Relaxed structures from a DFT study of these cases:
- bis(diethylamino)silane adsorbed on a full inhibitor layer of (dimethylamino)trimethylsilane (bound by SiMe3(NMe2) → SiC5H14N* + ½ H2; 2.0 per nm²) on bare Mo(110)
- the reaction SiH2(NEt2)2 → SiH(NEt2)2* + H* (SiH2(NEt2)2 = bis(diethylamino)silane) at a full inhibitor layer of (dimethylamino)trimethylsilane (bound by SiMe3(NMe2) → SiC5H14N* + ½ H2; 2.0 per nm²) on bare Mo(110)
- the reaction SiH2(NEt2)2 → C8H21N2Si* + H* (by C-H scission; SiH2(NEt2)2 = bis(diethylamino)silane) at a full inhibitor layer of (dimethylamino)trimethylsilane (bound by SiMe3(NMe2) → SiC5H14N* + ½ H2; 2.0 per nm²) on bare Mo(110)
- the reaction [C5H14NSi]* + SiH2(NEt2)2 → NEt2* + [C5H14NSi]SiH2(NEt2)* (SiH2(NEt2)2 = bis(diethylamino)silane) at a full inhibitor layer of (dimethylamino)trimethylsilane (bound by SiMe3(NMe2) → SiC5H14N* + ½ H2; 2.0 per nm²) on bare Mo(110)
- bis(diethylamino)silane adsorbed on a full inhibitor layer of (dimethylamino)trimethylsilane (bound by SiMe3(NMe2) → SiC5H14N* + ½ H2; 2.0 per nm²), less one molecule per cell, on bare Mo(110)
- the reaction SiH2(NEt2)2 → SiH(NEt2)2* + H* (SiH2(NEt2)2 = bis(diethylamino)silane) at a full inhibitor layer of (dimethylamino)trimethylsilane (bound by SiMe3(NMe2) → SiC5H14N* + ½ H2; 2.0 per nm²), less one molecule per cell, on bare Mo(110)

They can include metastable forms and reference structures, such as a clean host or a free molecule. Learned potentials proposed many of the starting structures, and made any amorphous part.

A slab (C15H42Mo88N3Si3), relaxed in r2SCAN+rVV10 with the first 44 atoms held:
151
Lattice="12.9631 0 0 -6.1003 11.8623 0 0 0 25" pbc="T T F"
Mo 6.482 0 6
Mo 9.15 0.539 6
Mo 11.819 1.078 6
Mo 1.525 1.618 6
Mo 4.194 2.157 6
Mo 6.863 2.696 6
Mo 9.532 3.235 6
Mo -0.762 3.774 6
Mo 1.906 4.314 6
Mo 4.575 4.853 6
Mo 7.244 5.392 6
Mo -3.05 5.931 6
Mo -0.381 6.47 6
Mo 2.288 7.01 6
Mo 4.957 7.549 6
Mo 7.625 8.088 6
Mo -2.669 8.627 6
Mo 0 9.166 6
Mo 2.669 9.706 6
Mo 5.338 10.245 6
Mo -4.957 10.784 6
Mo -2.288 11.323 6
Mo 0 0 8.223
Mo 2.669 0.539 8.223
Mo 5.338 1.078 8.223
Mo 8.007 1.618 8.223
Mo 10.676 2.157 8.223
Mo 0.381 2.696 8.223
Mo 3.05 3.235 8.223
Mo 5.719 3.774 8.223
Mo 8.388 4.314 8.223
Mo -1.906 4.853 8.223
Mo 0.763 5.392 8.223
Mo 3.431 5.931 8.223
Mo 6.1 6.47 8.223
Mo 8.769 7.01 8.223
Mo -1.525 7.549 8.223
Mo 1.144 8.088 8.223
Mo 3.813 8.627 8.223
Mo 6.482 9.166 8.223
Mo -3.813 9.706 8.223
Mo -1.144 10.245 8.223
Mo 1.525 10.784 8.223
Mo 4.194 11.323 8.223
Mo 9.134 0.537 10.447
Mo 9.555 3.233 10.438
Mo -0.394 6.48 10.443
Mo 11.837 1.095 10.457
Mo 1.535 1.625 10.468
Mo 4.223 2.162 10.458
Mo 6.856 2.685 10.452
Mo -0.74 3.791 10.474
Mo 1.902 4.304 10.457
Mo 4.57 4.839 10.453
Mo 7.229 5.385 10.458
Mo 9.909 5.933 10.458
Mo 2.298 7.006 10.468
Mo 4.976 7.551 10.451
Mo 7.63 8.093 10.45
Mo -2.687 8.631 10.471
Mo -0.001 9.17 10.463
Mo 2.668 9.698 10.464
Mo 5.334 10.235 10.472
Mo -4.976 10.772 10.481
Mo -2.295 11.32 10.457
Mo 0.368 11.849 10.461
Mo 8.366 4.291 12.524
Mo 6.069 6.51 12.538
Mo 4.199 11.408 12.533
Mo 0.044 0.036 12.62
Mo 2.697 0.52 12.584
Mo 5.35 1.066 12.576
Mo 8.015 1.614 12.571
Mo 10.696 2.171 12.558
Mo 3.054 3.264 12.604
Mo -1.943 4.867 12.649
Mo 0.774 5.368 12.632
Mo 3.452 6.005 12.571
Mo 8.802 6.98 12.648
Mo -1.498 7.555 12.586
Mo 1.108 8.032 12.609
Mo 3.769 8.698 12.65
Mo -3.798 9.671 12.582
Mo -1.132 10.224 12.626
Mo 1.503 10.722 12.64
Mo 0.397 2.696 12.702
Mo 6.434 9.169 12.737
Mo 5.749 3.75 12.753
C 1.446 3.768 14.4
C 9.088 5.148 14.427
C 3.368 10.259 14.355
H 2.587 3.668 14.544
H 1.335 4.907 14.548
H 3.72 11.343 14.489
H 10.126 4.952 14.8
H 8.866 6.198 14.766
H 2.331 10.322 14.777
H 6.006 11.749 14.777
H -5.265 11.121 14.895
H 8.165 1.523 15.006
N 6.263 3.944 15.12
H 6.013 6.042 15.138
N 6.199 9.642 15.117
H 2.759 1.327 15.33
C 6.676 11.031 15.29
H 6.015 1.849 15.414
H 4.53 5.107 15.356
H 3.921 7.124 15.429
H 9.723 2.181 15.497
Si 8.045 4.013 15.529
H 4.558 2.817 15.612
C 5.588 5.152 15.618
H 8.114 8.921 15.626
C 8.649 2.244 15.684
Si 4.463 9.538 15.682
C 5.63 2.791 15.805
H 6.817 7.741 15.819
C 7.077 8.789 15.948
H -1.523 3.248 15.965
H -0.971 4.921 16.096
Si 0.934 3.396 16.18
C 3.952 7.844 16.245
H 6.699 11.341 16.337
H 2.354 0.01 16.434
C 2.43 1.101 16.351
C -0.829 3.908 16.487
N 1.147 1.722 16.627
H 2.928 7.946 16.62
H 8.458 1.875 16.699
H 5.679 5.258 16.708
H 5.794 2.832 16.893
H 3.222 1.423 17.049
H 1.948 5.53 16.985
H 7.002 9.057 17.013
H 4.442 11.693 16.98
H 4.569 7.46 17.061
H 3.085 4.199 17.183
C 4.323 10.632 17.208
C 2.03 4.477 17.267
C 8.173 4.733 17.265
H 7.964 5.804 17.296
H -1.073 3.922 17.552
H 9.209 4.597 17.591
H 3.323 10.497 17.629
C 0.68 1.37 17.959
H 7.53 4.235 17.997
H 5.042 10.37 17.99
H 0.649 0.279 18.072
H -0.327 1.751 18.13
H 1.753 4.395 18.322
H 1.335 1.752 18.76

A slab (C23H64Mo88N5Si4), relaxed in r2SCAN+rVV10 with the first 44 atoms held:
184
Lattice="12.9631 0 0 -6.1003 11.8623 0 0 0 30" pbc="T T F"
Mo 6.482 0 6
Mo 9.15 0.539 6
Mo 11.819 1.078 6
Mo 1.525 1.618 6
Mo 4.194 2.157 6
Mo 6.863 2.696 6
Mo 9.532 3.235 6
Mo -0.762 3.774 6
Mo 1.906 4.314 6
Mo 4.575 4.853 6
Mo 7.244 5.392 6
Mo -3.05 5.931 6
Mo -0.381 6.47 6
Mo 2.288 7.01 6
Mo 4.957 7.549 6
Mo 7.625 8.088 6
Mo -2.669 8.627 6
Mo 0 9.166 6
Mo 2.669 9.706 6
Mo 5.338 10.245 6
Mo -4.957 10.784 6
Mo -2.288 11.323 6
Mo 0 0 8.223
Mo 2.669 0.539 8.223
Mo 5.338 1.078 8.223
Mo 8.007 1.618 8.223
Mo 10.676 2.157 8.223
Mo 0.381 2.696 8.223
Mo 3.05 3.235 8.223
Mo 5.719 3.774 8.223
Mo 8.388 4.314 8.223
Mo -1.906 4.853 8.223
Mo 0.763 5.392 8.223
Mo 3.431 5.931 8.223
Mo 6.1 6.47 8.223
Mo 8.769 7.01 8.223
Mo -1.525 7.549 8.223
Mo 1.144 8.088 8.223
Mo 3.813 8.627 8.223
Mo 6.482 9.166 8.223
Mo -3.813 9.706 8.223
Mo -1.144 10.245 8.223
Mo 1.525 10.784 8.223
Mo 4.194 11.323 8.223
Mo -0.759 3.75 10.418
Mo 2.287 7.021 10.448
Mo 7.603 8.09 10.425
Mo -2.679 8.611 10.45
Mo 0.008 9.171 10.449
Mo 2.691 9.715 10.447
Mo 5.332 10.246 10.446
Mo 6.483 0.007 10.453
Mo 9.147 0.526 10.472
Mo 11.799 1.067 10.474
Mo 1.539 1.606 10.471
Mo 4.162 2.128 10.495
Mo 6.879 2.711 10.467
Mo 9.542 3.246 10.47
Mo 1.897 4.306 10.462
Mo 4.578 4.857 10.455
Mo 7.259 5.395 10.472
Mo 9.91 5.909 10.475
Mo -0.384 6.454 10.461
Mo 4.962 7.54 10.453
Mo -4.941 10.805 10.471
Mo -2.282 11.317 10.453
Mo 0.763 5.409 12.544
Mo -3.817 9.712 12.543
Mo 5.316 1.01 12.642
Mo 8.055 1.675 12.573
Mo 10.693 2.178 12.589
Mo 0.381 2.648 12.608
Mo 3.069 3.266 12.609
Mo 5.764 3.791 12.582
Mo -1.965 4.899 12.62
Mo 3.439 5.942 12.635
Mo 6.099 6.542 12.625
Mo 8.745 6.999 12.588
Mo -1.465 7.583 12.601
Mo 1.126 8.091 12.577
Mo 3.841 8.613 12.591
Mo 6.513 9.19 12.563
Mo -1.195 10.216 12.561
Mo 1.464 10.83 12.598
Mo 6.82 11.822 12.556
Mo 8.317 4.269 12.834
Mo 4.174 11.267 12.752
Mo 2.729 0.571 12.91
H 4.205 4.316 13.679
C -2.538 6.457 14.301
C 7.287 0.441 14.379
C 1.968 2.319 14.422
C 4.311 6.97 14.468
H -3.5 7.077 14.474
H 7.823 1.417 14.585
H 0.878 2.57 14.629
H 4.034 8.047 14.634
H 2.49 3.29 14.654
H 5.408 6.963 14.688
H -1.767 7.191 14.685
H 6.262 0.644 14.772
H 0.771 9.238 14.903
H 10.117 1.528 15.001
H 2.574 5.951 15.239
H -4.446 9.681 15.194
N 3.866 11.296 15.226
H 11.639 0.708 15.34
H -2.052 9.863 15.271
H -1.468 3.234 15.354
N 8.478 4.656 15.39
H 7.564 6.58 15.366
H -5.451 11.107 15.42
N -3.377 11.5 15.373
H 6.459 5.211 15.533
C 10.575 0.724 15.591
C 3.595 6.176 15.58
H 5.589 10.118 15.551
Si 2.085 11.236 15.618
H -1.274 11.423 15.562
H 4.86 2.194 15.721
H 4.106 5.206 15.682
Si 10.125 5.312 15.729
C -4.513 10.642 15.727
C 7.435 5.602 15.834
C 1.374 9.511 15.781
C -2.148 10.821 15.801
Si 2.535 1.336 15.888
H 8.955 2.667 15.897
H 7.224 3.044 15.902
H 2.111 8.723 15.942
H 4.079 9.323 16.016
C 4.605 10.274 16.001
C 8.22 3.422 16.146
C -1.583 3.993 16.127
H -0.614 4.496 16.215
C 4.147 2.025 16.532
H 0.69 9.506 16.639
H 10.463 0.949 16.662
H 0.992 6.416 16.676
H 5.509 7.271 16.829
H -4.543 10.437 16.809
H 7.448 5.712 16.927
N 3.487 6.832 16.903
H -2.159 10.617 16.884
H 0.277 1.112 16.966
H 3.941 2.992 17.002
H 4.736 10.607 17.041
H -1.806 3.523 17.091
H 8.256 3.606 17.232
H -3.497 7.266 17.18
C 1.276 1.427 17.274
H 4.609 1.383 17.286
C -2.91 6.353 17.299
C 7.996 0.091 17.355
H 8.312 1.128 17.463
H 6.935 0.045 17.619
H 1.203 2.466 17.608
H -1.886 6.646 17.554
C 4.793 6.885 17.563
Si 2.058 6.246 17.706
H 5.139 5.867 17.818
H 2.152 4.79 18.045
H 1.572 0.821 18.135
H 2.437 11.356 18.097
H 9.655 5.798 18.154
H 2.058 8.874 18.363
H -0.451 8.591 18.531
H 4.535 8.784 18.563
C 4.856 7.768 18.797
N 1.704 7.013 19.195
H 5.886 7.812 19.157
C 1.586 8.466 19.26
H 0.139 10.068 19.312
C 0.153 8.977 19.355
H 4.226 7.391 19.6
H 1.302 5.208 20.122
H 2.171 8.853 20.105
C 1.169 6.271 20.331
H -0.324 8.678 20.29
H 0.085 6.429 20.426
H 2.92 6.445 21.593
C 1.843 6.61 21.654
H 1.674 7.649 21.943
H 1.443 5.98 22.45

A slab (C23H64Mo88N5Si4), relaxed in r2SCAN+rVV10 with the first 44 atoms held:
184
Lattice="12.9631 0 0 -6.1003 11.8623 0 0 0 30" pbc="T T F"
Mo 6.482 0 6
Mo 9.15 0.539 6
Mo 11.819 1.078 6
Mo 1.525 1.618 6
Mo 4.194 2.157 6
Mo 6.863 2.696 6
Mo 9.532 3.235 6
Mo -0.762 3.774 6
Mo 1.906 4.314 6
Mo 4.575 4.853 6
Mo 7.244 5.392 6
Mo -3.05 5.931 6
Mo -0.381 6.47 6
Mo 2.288 7.01 6
Mo 4.957 7.549 6
Mo 7.625 8.088 6
Mo -2.669 8.627 6
Mo 0 9.166 6
Mo 2.669 9.706 6
Mo 5.338 10.245 6
Mo -4.957 10.784 6
Mo -2.288 11.323 6
Mo 0 0 8.223
Mo 2.669 0.539 8.223
Mo 5.338 1.078 8.223
Mo 8.007 1.618 8.223
Mo 10.676 2.157 8.223
Mo 0.381 2.696 8.223
Mo 3.05 3.235 8.223
Mo 5.719 3.774 8.223
Mo 8.388 4.314 8.223
Mo -1.906 4.853 8.223
Mo 0.763 5.392 8.223
Mo 3.431 5.931 8.223
Mo 6.1 6.47 8.223
Mo 8.769 7.01 8.223
Mo -1.525 7.549 8.223
Mo 1.144 8.088 8.223
Mo 3.813 8.627 8.223
Mo 6.482 9.166 8.223
Mo -3.813 9.706 8.223
Mo -1.144 10.245 8.223
Mo 1.525 10.784 8.223
Mo 4.194 11.323 8.223
Mo -0.757 3.749 10.421
Mo 7.604 8.09 10.426
Mo 2.687 9.715 10.445
Mo 5.33 10.246 10.444
Mo 6.479 0.006 10.453
Mo 9.146 0.529 10.471
Mo 11.799 1.065 10.479
Mo 1.537 1.606 10.474
Mo 4.161 2.13 10.485
Mo 6.872 2.715 10.476
Mo 9.544 3.246 10.468
Mo 1.894 4.305 10.459
Mo 4.579 4.861 10.458
Mo 7.265 5.399 10.459
Mo 9.912 5.908 10.473
Mo -0.383 6.454 10.468
Mo 2.285 7.013 10.452
Mo 4.961 7.539 10.453
Mo -2.68 8.609 10.451
Mo 0.002 9.17 10.45
Mo -4.942 10.804 10.474
Mo -2.282 11.32 10.466
Mo 0.77 5.405 12.547
Mo -3.824 9.696 12.544
Mo 8.068 1.685 12.576
Mo 10.701 2.183 12.589
Mo 0.389 2.64 12.624
Mo 3.073 3.254 12.605
Mo 5.755 3.79 12.578
Mo -1.958 4.894 12.625
Mo 3.434 5.925 12.625
Mo 6.079 6.51 12.62
Mo 8.743 6.991 12.588
Mo -1.464 7.576 12.606
Mo 1.12 8.104 12.585
Mo 3.837 8.62 12.582
Mo 6.508 9.189 12.562
Mo -1.202 10.205 12.57
Mo 1.45 10.839 12.581
Mo 6.811 11.817 12.561
Mo 5.325 1.022 12.673
Mo 8.323 4.277 12.819
Mo 4.167 11.262 12.753
Mo 2.687 0.519 12.902
H 4.705 2.654 13.685
C 7.246 0.44 14.347
C -2.519 6.439 14.314
C 1.986 2.334 14.416
C 4.404 6.94 14.427
H -3.48 7.057 14.478
H 7.792 1.409 14.576
H 0.921 2.666 14.638
H 4.071 7.987 14.645
H 6.22 0.645 14.75
H 2.58 3.272 14.65
H 5.491 6.973 14.68
H -1.75 7.172 14.702
H 10.088 1.509 15.035
H 2.737 5.667 14.976
H 1.888 8.759 14.99
H -4.483 9.622 15.196
N 3.815 11.279 15.23
H -2.106 9.837 15.27
H 11.593 0.676 15.399
H -1.493 3.196 15.36
N 8.468 4.672 15.391
C 3.685 6.023 15.433
H 7.611 6.623 15.359
H -5.514 11.033 15.396
N -3.446 11.46 15.358
H 6.469 5.285 15.511
C 10.524 0.696 15.627
H 4.293 5.115 15.556
H 0.356 9.414 15.569
H 5.515 10.077 15.596
Si 2.032 11.212 15.575
H -1.344 11.408 15.557
Si 10.126 5.292 15.739
C 1.439 9.447 15.716
C -4.572 10.588 15.716
C 7.451 5.649 15.826
C -2.211 10.797 15.796
Si 2.459 1.293 15.88
H 4.844 2.049 15.92
H 8.891 2.671 15.894
H 7.168 3.085 15.863
H 3.976 9.284 15.959
C 4.513 10.229 16.005
C 8.167 3.441 16.134
C -1.618 3.942 16.144
H 0.836 6.426 16.208
H -0.643 4.424 16.272
C 4.038 1.931 16.647
H 10.387 0.906 16.699
N 3.327 6.612 16.731
H 1.666 9.056 16.71
H -4.602 10.397 16.8
H 0.159 1.034 16.863
H 7.456 5.76 16.918
H -2.226 10.599 16.88
H 3.826 2.917 17.071
H 11.085 3.456 17.091
H 5.271 7.276 17.069
H 4.598 10.521 17.062
C 1.137 1.371 17.206
H 8.183 3.616 17.222
H -3.46 7.255 17.195
C 7.856 0.036 17.311
Si 1.789 6.062 17.3
C -2.899 6.325 17.313
H 8.1 1.094 17.419
H 4.386 1.29 17.462
H 1.031 2.41 17.529
H 1.71 4.577 17.463
H 0.693 11.785 17.548
H 5.261 4.786 17.596
H -1.871 6.593 17.582
C 4.455 6.81 17.637
H -0.293 8.626 17.893
H 1.413 0.775 18.081
H 2.317 11.339 18.067
H 9.642 5.777 18.161
C 4.952 5.54 18.322
H 4.16 7.534 18.403
H 2.133 8.601 18.566
H 4.164 5.11 18.944
N 1.418 6.666 18.862
C 0.013 8.741 18.936
H 5.81 5.755 18.964
C 1.375 8.091 19.169
H 0.052 9.809 19.162
H 0.585 4.839 19.421
H -0.757 8.293 19.565
C 0.814 5.806 19.877
H -0.149 6.224 20.199
H 1.679 8.243 20.212
H 2.64 5.104 20.802
C 1.706 5.587 21.093
H 1.954 6.528 21.586
H 1.204 4.952 21.826

A slab (C15H42Mo88N3Si3), relaxed in r2SCAN+rVV10 with the first 44 atoms held:
151
Lattice="12.9631 0 0 -6.1003 11.8623 0 0 0 25" pbc="T T F"
Mo 6.482 0 6
Mo 9.15 0.539 6
Mo 11.819 1.078 6
Mo 1.525 1.618 6
Mo 4.194 2.157 6
Mo 6.863 2.696 6
Mo 9.532 3.235 6
Mo -0.762 3.774 6
Mo 1.906 4.314 6
Mo 4.575 4.853 6
Mo 7.244 5.392 6
Mo -3.05 5.931 6
Mo -0.381 6.47 6
Mo 2.288 7.01 6
Mo 4.957 7.549 6
Mo 7.625 8.088 6
Mo -2.669 8.627 6
Mo 0 9.166 6
Mo 2.669 9.706 6
Mo 5.338 10.245 6
Mo -4.957 10.784 6
Mo -2.288 11.323 6
Mo 0 0 8.223
Mo 2.669 0.539 8.223
Mo 5.338 1.078 8.223
Mo 8.007 1.618 8.223
Mo 10.676 2.157 8.223
Mo 0.381 2.696 8.223
Mo 3.05 3.235 8.223
Mo 5.719 3.774 8.223
Mo 8.388 4.314 8.223
Mo -1.906 4.853 8.223
Mo 0.763 5.392 8.223
Mo 3.431 5.931 8.223
Mo 6.1 6.47 8.223
Mo 8.769 7.01 8.223
Mo -1.525 7.549 8.223
Mo 1.144 8.088 8.223
Mo 3.813 8.627 8.223
Mo 6.482 9.166 8.223
Mo -3.813 9.706 8.223
Mo -1.144 10.245 8.223
Mo 1.525 10.784 8.223
Mo 4.194 11.323 8.223
Mo -0.758 3.753 10.425
Mo 4.579 4.852 10.442
Mo 2.283 7.015 10.447
Mo 7.601 8.093 10.426
Mo -0.001 9.172 10.445
Mo 2.694 9.702 10.447
Mo 5.335 10.246 10.445
Mo 6.483 0.006 10.452
Mo 9.148 0.53 10.471
Mo 11.803 1.067 10.477
Mo 1.539 1.614 10.48
Mo 4.167 2.129 10.491
Mo 6.878 2.709 10.471
Mo 9.538 3.239 10.471
Mo 1.898 4.311 10.471
Mo 7.248 5.39 10.468
Mo 9.909 5.906 10.472
Mo -0.385 6.457 10.473
Mo 4.958 7.536 10.455
Mo -2.678 8.613 10.453
Mo -4.941 10.802 10.476
Mo -2.283 11.321 10.457
Mo -3.823 9.706 12.539
Mo 5.329 1.043 12.622
Mo 8.066 1.648 12.605
Mo 10.687 2.17 12.592
Mo 0.368 2.652 12.628
Mo 3.084 3.292 12.6
Mo 5.725 3.786 12.581
Mo -1.964 4.891 12.629
Mo 0.779 5.412 12.561
Mo 3.433 5.928 12.598
Mo 6.1 6.458 12.592
Mo 8.757 6.991 12.574
Mo -1.465 7.579 12.609
Mo 1.137 8.102 12.605
Mo 3.804 8.612 12.562
Mo 6.483 9.141 12.559
Mo -1.193 10.217 12.57
Mo 1.458 10.805 12.586
Mo 6.818 11.822 12.56
Mo 4.188 11.288 12.74
Mo 8.32 4.257 12.816
Mo 2.702 0.554 12.886
C -2.572 6.449 14.302
C 7.33 0.318 14.396
C 2.015 2.371 14.39
H -3.522 7.097 14.457
H 7.937 1.247 14.618
H 0.944 2.683 14.624
H 2.589 3.328 14.623
H -1.797 7.159 14.713
H 6.33 0.556 14.819
H 1.737 8.584 15.195
H 4.02 8.897 15.194
H -4.488 9.69 15.196
H -2.111 9.863 15.22
N 3.868 11.024 15.169
N 8.356 4.647 15.294
H 6.316 5.193 15.345
H 7.421 6.566 15.258
N -3.418 11.511 15.336
H 11.718 0.313 15.404
H -1.637 3.191 15.379
H 5.546 9.764 15.397
H -5.493 11.116 15.42
H 10.23 1.23 15.529
H -1.314 11.418 15.494
Si 2.102 11.063 15.618
H 4.907 2.045 15.726
Si 9.994 5.299 15.705
C 7.277 5.578 15.703
C 4.484 9.773 15.659
C -4.551 10.657 15.717
C -2.188 10.824 15.749
C 10.699 0.283 15.796
H 8.866 2.661 15.774
H 7.126 2.999 15.757
Si 2.531 1.351 15.851
C 1.423 9.343 15.917
H 0.331 9.385 15.884
C 8.107 3.395 16.031
C -1.749 3.959 16.146
H -0.768 4.436 16.249
C 4.159 1.971 16.52
H 7.236 5.674 16.796
H 4.386 9.68 16.752
H -4.56 10.466 16.801
H -2.185 10.623 16.832
H 10.729 0.186 16.891
H 0.241 1.243 16.858
H 4.011 2.979 16.919
H 1.717 9.002 16.916
H 10.96 3.498 17.106
H 8.12 3.564 17.119
H 9.226 7.234 17.111
C 1.246 1.483 17.208
H 4.55 1.344 17.325
C -3.123 6.343 17.263
C 1.962 11.851 17.327
H 8.382 1.03 17.368
H 1.226 2.517 17.566
H -2.122 6.678 17.554
H 0.906 11.82 17.618
H 1.473 0.84 18.062
H 9.427 5.785 18.108
H 2.52 11.292 18.084

A slab (C18H50Mo88N4Si3), relaxed in r2SCAN+rVV10 with the first 44 atoms held:
163
Lattice="12.9631 0 0 -6.1003 11.8623 0 0 0 25" pbc="T T F"
Mo 6.482 0 6
Mo 9.15 0.539 6
Mo 11.819 1.078 6
Mo 1.525 1.618 6
Mo 4.194 2.157 6
Mo 6.863 2.696 6
Mo 9.532 3.235 6
Mo -0.762 3.774 6
Mo 1.906 4.314 6
Mo 4.575 4.853 6
Mo 7.244 5.392 6
Mo -3.05 5.931 6
Mo -0.381 6.47 6
Mo 2.288 7.01 6
Mo 4.957 7.549 6
Mo 7.625 8.088 6
Mo -2.669 8.627 6
Mo 0 9.166 6
Mo 2.669 9.706 6
Mo 5.338 10.245 6
Mo -4.957 10.784 6
Mo -2.288 11.323 6
Mo 0 0 8.223
Mo 2.669 0.539 8.223
Mo 5.338 1.078 8.223
Mo 8.007 1.618 8.223
Mo 10.676 2.157 8.223
Mo 0.381 2.696 8.223
Mo 3.05 3.235 8.223
Mo 5.719 3.774 8.223
Mo 8.388 4.314 8.223
Mo -1.906 4.853 8.223
Mo 0.763 5.392 8.223
Mo 3.431 5.931 8.223
Mo 6.1 6.47 8.223
Mo 8.769 7.01 8.223
Mo -1.525 7.549 8.223
Mo 1.144 8.088 8.223
Mo 3.813 8.627 8.223
Mo 6.482 9.166 8.223
Mo -3.813 9.706 8.223
Mo -1.144 10.245 8.223
Mo 1.525 10.784 8.223
Mo 4.194 11.323 8.223
Mo 6.477 0.019 10.434
Mo -0.763 3.749 10.431
Mo 4.976 7.539 10.433
Mo 7.603 8.102 10.429
Mo 9.15 0.534 10.463
Mo 11.816 1.085 10.457
Mo 1.533 1.622 10.473
Mo 4.194 2.143 10.469
Mo 6.872 2.709 10.469
Mo 9.53 3.236 10.456
Mo 1.903 4.311 10.463
Mo 4.565 4.845 10.462
Mo 7.242 5.399 10.47
Mo 9.892 5.914 10.459
Mo -0.373 6.474 10.477
Mo 2.295 7.028 10.462
Mo -2.674 8.611 10.458
Mo 0.004 9.177 10.483
Mo 2.666 9.697 10.45
Mo 5.331 10.241 10.465
Mo -4.943 10.797 10.458
Mo -2.28 11.321 10.467
Mo 0.004 0.004 12.6
Mo 5.35 1.09 12.606
Mo 8.034 1.631 12.575
Mo 10.681 2.153 12.605
Mo 0.374 2.668 12.633
Mo 5.695 3.783 12.584
Mo -1.955 4.844 12.565
Mo 0.76 5.43 12.551
Mo 3.436 5.941 12.566
Mo 6.115 6.473 12.582
Mo 8.793 6.959 12.604
Mo -1.546 7.575 12.632
Mo 3.834 8.632 12.649
Mo 6.523 9.178 12.578
Mo -3.819 9.693 12.581
Mo -1.15 10.202 12.551
Mo 4.243 11.349 12.613
Mo 2.66 0.5 12.7
Mo 3.004 3.273 12.657
Mo 1.07 8.032 12.749
Mo 1.554 10.808 12.651
Mo 8.32 4.242 12.78
C -2.706 6.39 14.323
H 3.697 8.311 14.433
C 1.742 3.178 14.549
H -2.09 5.436 14.512
H 1.448 10.824 14.477
H 0.619 3.328 14.611
Si 2.568 9.573 14.631
H 5.085 0.021 14.685
H -2.05 7.157 14.8
H 4.757 1.778 14.94
H 2.103 4.158 14.899
N 3.057 0.516 15.095
N 1.269 8.35 15.118
N 8.405 4.306 15.187
H 0.209 5.8 15.21
H 6.658 7.033 15.226
H -0.193 9.829 15.196
H -2.748 10.294 15.245
C 4.498 0.761 15.272
H 9.063 2.309 15.343
H 2.564 6.723 15.329
H 10.365 3.492 15.396
H 6.315 4.66 15.364
H 6.818 2.972 15.541
H -4.41 10.826 15.548
Si 8.947 5.984 15.601
H -0.09 0.681 15.746
C 9.344 3.294 15.726
H -0.764 8.251 15.663
C -3.362 11.075 15.715
H 8.577 0.242 15.801
Si 2.09 1.88 15.805
C 7.083 4.006 15.782
C 0.077 8.941 15.772
H 6.041 10.049 15.782
C 7.492 7.105 15.931
C 1.741 7.174 15.892
H 7.836 8.141 15.883
H 10.314 0.283 16.005
N 3.306 10.231 16.067
C 0.672 6.128 16.151
H 4.822 0.648 16.316
H 4.264 8.423 16.419
C 3.295 11.656 16.372
C 0.506 1.191 16.508
H 1.117 5.256 16.633
H 9.311 3.277 16.824
H -0.124 6.499 16.8
C 4.258 9.434 16.833
C 5.679 9.976 16.813
H -3.151 11.085 16.796
H -0.093 2.033 16.873
H 3.98 3.138 16.862
H 7.106 4.117 16.877
H 7.114 6.917 16.943
H 2.153 7.509 16.853
C 3.086 2.62 17.216
H -2.214 5.322 17.231
C 0.243 9.318 17.239
H 0.669 0.506 17.343
C 9.836 5.919 17.262
H 5.738 10.968 17.259
H 6.346 9.317 17.372
H 1.124 9.944 17.378
H -2.845 6.94 17.541
H -0.637 9.878 17.567
H 2.464 3.357 17.732
C 9.225 0.118 17.851
H 0.338 8.445 17.887
H 3.918 9.337 17.877
H 9.189 1.201 17.986
H 3.393 1.877 17.959
H 9.199 5.531 18.062
H 2.204 11.559 18.255
H 3.958 11.607 18.449
